Relaxed structures: P-6m2 GaSe(0001) on P-3m1 HfSe2(0001)

1 cell of GaSe(0001) on 1 of HfSe2(0001), with [11-20] along [11-20]; the film is strained by −0.1% and −0.1% in the plane and +0.3% along its normal. The learned potential PET-MAD placed the film on the substrate, for up to three pairs of terminations. DFT then relaxed up to 6 Å on each side of the interface, with the rest of the substrate held and the rest of the film rigid, and the same atoms of each slab alone.

The interface (8 Ga, 4 Hf and 16 Se atoms), relaxed in r2SCAN+rVV10:
28
Lattice="3.7548 0 0 -1.8774 3.2517 0 0 0 67.2" pbc="T T F"
Se 1.875 1.083 6.728
Hf 1.873 3.245 8.283
Se -0.002 2.17 9.833
Se 1.877 1.084 12.94
Hf 0 0 14.495
Se 0 2.168 16.05
Se 1.877 1.084 19.13
Hf 0 0 20.685
Se 0 2.168 22.24
Se 1.864 1.093 25.342
Hf 3.74 0.009 26.9
Se -0.015 2.177 28.457
Se 1.859 1.101 31.601
Ga 3.736 0.018 32.759
Ga 3.736 0.019 35.193
Se 1.859 1.103 36.35
Se -0.017 2.186 39.63
Ga 1.86 1.102 40.791
Ga 1.858 1.103 43.224
Se -0.02 2.187 44.385
Se 1.861 1.105 47.667
Ga 3.739 0.021 48.827
Ga 3.737 0.019 51.26
Se 1.859 1.103 52.421
Se -0.017 2.186 55.701
Ga 1.861 1.102 56.864
Ga 1.858 1.104 59.304
Se -0.018 2.189 60.468

The strained slab of P-6m2 GaSe(0001) alone (8 Ga and 8 Se atoms), relaxed in r2SCAN+rVV10:
16
Lattice="3.7548 0 0 -1.8774 3.2517 0 0 0 43.2" pbc="T T F"
Se 1.86 1.102 7.16
Ga 3.736 0.018 8.322
Ga 3.737 0.018 10.761
Se 1.859 1.103 11.922
Se -0.018 2.186 15.203
Ga 1.859 1.102 16.363
Ga 1.857 1.103 18.796
Se -0.02 2.187 19.958
Se 1.861 1.105 23.239
Ga 3.738 0.021 24.399
Ga 3.736 0.019 26.833
Se 1.859 1.103 27.993
Se -0.018 2.186 31.274
Ga 1.86 1.102 32.436
Ga 1.857 1.104 34.877
Se -0.019 2.189 36.04

The interface (8 Ga, 4 Hf and 16 Se atoms), relaxed in r2SCAN+rVV10:
28
Lattice="3.7548 0 0 -1.8774 3.2517 0 0 0 67.2" pbc="T T F"
Se 1.875 1.083 6.726
Hf 1.873 3.245 8.28
Se -0.002 2.17 9.831
Se 1.877 1.084 12.938
Hf 0 0 14.493
Se 0 2.168 16.048
Se 1.877 1.084 19.128
Hf 0 0 20.683
Se 0 2.168 22.238
Se 1.902 1.104 25.34
Hf 0.024 0.02 26.899
Se 0.024 2.189 28.457
Se 1.937 1.135 31.605
Ga 0.06 0.052 32.762
Ga 0.062 0.051 35.194
Se 1.939 1.135 36.352
Se 0.065 0.052 39.633
Ga 0.065 2.22 40.793
Ga 0.063 2.219 43.227
Se 0.063 0.051 44.387
Se 1.941 1.134 47.668
Ga 0.064 0.05 48.828
Ga 0.062 0.051 51.261
Se 1.939 1.135 52.423
Se 0.065 0.052 55.704
Ga 0.066 2.22 56.867
Ga 0.063 2.223 59.307
Se 0.064 0.056 60.471

The strained slab of P-6m2 GaSe(0001) alone (8 Ga and 8 Se atoms), relaxed in r2SCAN+rVV10:
16
Lattice="3.7548 0 0 -1.8774 3.2517 0 0 0 43.2" pbc="T T F"
Se 1.942 1.14 7.157
Ga 0.064 0.056 8.321
Ga 0.067 0.053 10.761
Se 1.944 1.137 11.924
Se 0.07 0.055 15.205
Ga 0.07 2.223 16.365
Ga 0.068 2.221 18.799
Se 0.068 0.053 19.959
Se 1.946 1.136 23.24
Ga 0.069 0.052 24.4
Ga 0.066 0.054 26.833
Se 1.944 1.137 27.995
Se 0.07 0.055 31.276
Ga 0.071 2.223 32.439
Ga 0.068 2.225 34.879
Se 0.069 0.058 36.043
